Relaxed structures: Fm-3m TaC(100) on P63/mmc Ru(0001)

7 cells of TaC(100) on 11 of Ru(0001), with [013] along [5-4-10]; the film is strained by +4.9% and −4.8% in the plane and +0.0% along its normal. The learned potential PET-MAD placed the film on the substrate, for up to three pairs of terminations. DFT then relaxed up to 6 Å on each side of the interface, with the rest of the substrate held and the rest of the film rigid, and the same atoms of each slab alone.

The interface (42 C, 66 Ru and 42 Ta atoms), relaxed in r2SCAN+rVV10:
150
Lattice="-1.3496 7.0126 0 -9.4471 -2.3375 0 0 0 38.4" pbc="T T F"
Ru -9.446 -0.78 7.219
Ru -6.747 -0.78 7.219
Ru -4.048 -0.78 7.219
Ru -8.097 1.557 7.219
Ru -5.398 1.557 7.219
Ru -2.698 1.557 7.219
Ru -9.446 3.895 7.219
Ru -6.747 3.895 7.219
Ru -4.048 3.895 7.219
Ru -1.349 3.895 7.219
Ru -2.698 6.232 7.219
Ru -8.097 -1.558 9.271
Ru -9.447 0.78 9.271
Ru -6.748 0.779 9.271
Ru -4.049 0.78 9.271
Ru -1.349 0.779 9.271
Ru -8.097 3.117 9.271
Ru -5.398 3.117 9.271
Ru -2.699 3.117 9.271
Ru -6.748 5.455 9.271
Ru -4.049 5.455 9.271
Ru -1.349 5.455 9.271
Ru -9.448 -0.78 11.423
Ru -6.749 -0.78 11.423
Ru -4.049 -0.78 11.423
Ru -8.098 1.557 11.423
Ru -5.399 1.557 11.423
Ru -2.7 1.557 11.423
Ru -9.448 3.895 11.423
Ru -6.749 3.895 11.423
Ru -4.049 3.895 11.423
Ru -1.35 3.895 11.423
Ru -2.7 6.232 11.423
Ru -4.051 0.786 13.531
Ru -5.412 3.113 13.545
Ru -2.686 3.115 13.547
Ru -4.038 5.46 13.527
Ru -8.104 -1.562 13.579
Ru -9.445 0.769 13.58
Ru -6.778 0.778 13.573
Ru -1.334 0.772 13.562
Ru -8.114 3.108 13.571
Ru -6.784 5.449 13.556
Ru -1.334 5.442 13.568
Ru -4.086 -0.795 15.573
Ru -5.424 1.561 15.647
Ru -2.66 1.559 15.636
Ru -4.056 3.889 15.578
Ru -9.441 -0.805 15.749
Ru -6.759 -0.761 15.701
Ru -6.747 3.897 15.665
Ru -1.329 3.886 15.728
Ru -2.661 6.233 15.668
Ru -8.11 1.561 15.76
Ru -9.458 3.89 15.75
Ru -4.077 5.442 17.547
Ru -4.033 0.734 17.564
Ru -5.299 3.127 17.738
Ru -2.788 3.069 17.708
Ru -8.118 -1.611 17.834
Ru -8.098 3.207 17.81
Ru -9.442 0.669 17.907
Ru -6.713 0.918 17.911
Ru -6.662 5.504 17.901
Ru -1.453 0.723 17.978
Ru -1.408 5.377 18.031
C -4.039 3.334 19.807
C -8.484 4.298 19.829
C -4.629 -1.03 19.943
C -9.071 0.007 19.986
C -2.074 0.662 20.015
C -6.562 1.6 19.997
Ta -6.826 -0.566 20.143
Ta -4.413 1.214 20.069
Ta -8.736 2.129 20.136
Ta -1.774 2.806 20.098
Ta -6.3 3.829 20.112
C -1.53 5.024 20.066
Ta -3.702 5.499 20.096
Ta -9.315 -2.17 20.171
C -4.322 1.147 22.242
C -9.344 -2.188 22.303
Ta -4.616 -1.019 22.253
C -6.833 -0.527 22.288
Ta -9.053 -0.014 22.297
Ta -2.137 0.651 22.263
Ta -6.531 1.636 22.288
C -8.764 2.148 22.287
C -1.828 2.821 22.269
Ta -4.043 3.323 22.278
C -6.251 3.816 22.266
Ta -8.459 4.305 22.292
Ta -1.535 4.997 22.277
C -3.758 5.493 22.251
Ta -9.345 -2.196 24.493
C -4.617 -1.024 24.488
Ta -6.831 -0.523 24.483
C -9.052 -0.022 24.503
C -2.112 0.645 24.496
Ta -4.331 1.149 24.483
C -6.544 1.649 24.498
Ta -8.759 2.146 24.489
Ta -1.822 2.815 24.495
C -4.036 3.316 24.49
Ta -6.253 3.823 24.479
C -8.471 4.318 24.496
C -1.533 4.984 24.505
Ta -3.751 5.486 24.479
C -9.343 -2.193 26.719
Ta -4.619 -1.024 26.719
C -6.837 -0.524 26.719
Ta -9.054 -0.023 26.719
Ta -2.113 0.645 26.719
C -4.33 1.146 26.719
Ta -6.547 1.647 26.719
C -8.764 2.148 26.719
C -1.824 2.816 26.719
Ta -4.041 3.317 26.719
C -6.258 3.818 26.719
Ta -8.475 4.319 26.719
Ta -1.535 4.986 26.719
C -3.752 5.487 26.719
Ta -9.343 -2.195 28.891
Ta -6.837 -0.525 28.891
Ta -4.33 1.145 28.891
Ta -8.765 2.147 28.891
Ta -1.824 2.814 28.891
Ta -6.258 3.816 28.891
Ta -3.752 5.486 28.891
C -4.621 -1.025 28.966
C -9.055 -0.023 28.966
C -2.114 0.644 28.966
C -6.549 1.646 28.966
C -4.042 3.316 28.966
C -8.477 4.318 28.966
C -1.536 4.986 28.966
Ta -4.616 -1.023 31.024
Ta -9.05 -0.022 31.024
Ta -2.109 0.646 31.024
Ta -6.544 1.648 31.024
Ta -4.037 3.318 31.024
Ta -8.472 4.319 31.024
Ta -1.531 4.987 31.024
C -9.339 -2.194 31.24
C -6.832 -0.524 31.24
C -4.326 1.145 31.24
C -8.76 2.147 31.24
C -1.82 2.815 31.24
C -6.254 3.817 31.24
C -3.748 5.487 31.24

The strained slab of Fm-3m TaC(100) alone (42 C and 42 Ta atoms), relaxed in r2SCAN+rVV10:
84
Lattice="-1.3496 7.0126 0 -9.4471 -2.3375 0 0 0 25.6" pbc="T T F"
C -4.616 -1.055 7.157
C -9.05 -0.052 7.157
C -2.11 0.615 7.157
C -6.544 1.617 7.157
C -4.038 3.287 7.157
C -8.472 4.288 7.157
C -1.531 4.957 7.157
Ta -9.34 -2.223 7.365
Ta -6.833 -0.553 7.364
Ta -4.327 1.116 7.364
Ta -8.761 2.118 7.364
Ta -1.82 2.786 7.364
Ta -6.255 3.788 7.364
Ta -3.748 5.457 7.365
C -9.34 -2.223 9.43
C -6.833 -0.553 9.43
C -4.327 1.116 9.43
C -8.761 2.118 9.43
C -1.82 2.786 9.43
C -6.255 3.788 9.43
C -3.749 5.458 9.43
Ta -4.617 -1.054 9.507
Ta -9.05 -0.053 9.507
Ta -2.11 0.615 9.507
Ta -6.545 1.617 9.506
Ta -4.038 3.287 9.506
Ta -8.473 4.289 9.506
Ta -1.531 4.957 9.507
Ta -9.34 -2.223 11.652
C -4.617 -1.054 11.709
Ta -6.833 -0.553 11.652
C -9.051 -0.053 11.709
C -2.11 0.615 11.709
Ta -4.328 1.116 11.652
C -6.545 1.617 11.709
Ta -8.762 2.118 11.652
Ta -1.821 2.786 11.652
C -4.037 3.286 11.709
Ta -6.253 3.787 11.652
C -8.472 4.288 11.709
C -1.532 4.957 11.709
Ta -3.749 5.457 11.652
C -9.34 -2.223 13.907
Ta -4.616 -1.054 13.907
C -6.833 -0.553 13.907
Ta -9.05 -0.052 13.907
Ta -2.11 0.616 13.907
C -4.327 1.116 13.907
Ta -6.544 1.617 13.907
C -8.761 2.118 13.907
C -1.821 2.786 13.907
Ta -4.038 3.287 13.907
C -6.255 3.788 13.907
Ta -8.472 4.289 13.907
Ta -1.531 4.957 13.907
C -3.749 5.458 13.907
Ta -9.34 -2.224 16.078
Ta -6.833 -0.555 16.078
Ta -4.327 1.115 16.078
Ta -8.761 2.117 16.078
Ta -1.821 2.785 16.078
Ta -6.255 3.786 16.078
Ta -3.749 5.456 16.078
C -4.617 -1.055 16.153
C -9.052 -0.053 16.153
C -2.111 0.615 16.153
C -6.545 1.617 16.153
C -4.039 3.286 16.153
C -8.473 4.288 16.153
C -1.533 4.956 16.153
Ta -4.612 -1.053 18.211
Ta -9.047 -0.051 18.211
Ta -2.106 0.617 18.211
Ta -6.54 1.618 18.211
Ta -4.034 3.288 18.211
Ta -8.468 4.29 18.211
Ta -1.528 4.958 18.211
C -9.335 -2.224 18.428
C -6.829 -0.554 18.428
C -4.323 1.116 18.428
C -8.757 2.117 18.428
C -1.816 2.785 18.428
C -6.251 3.787 18.428
C -3.744 5.457 18.428
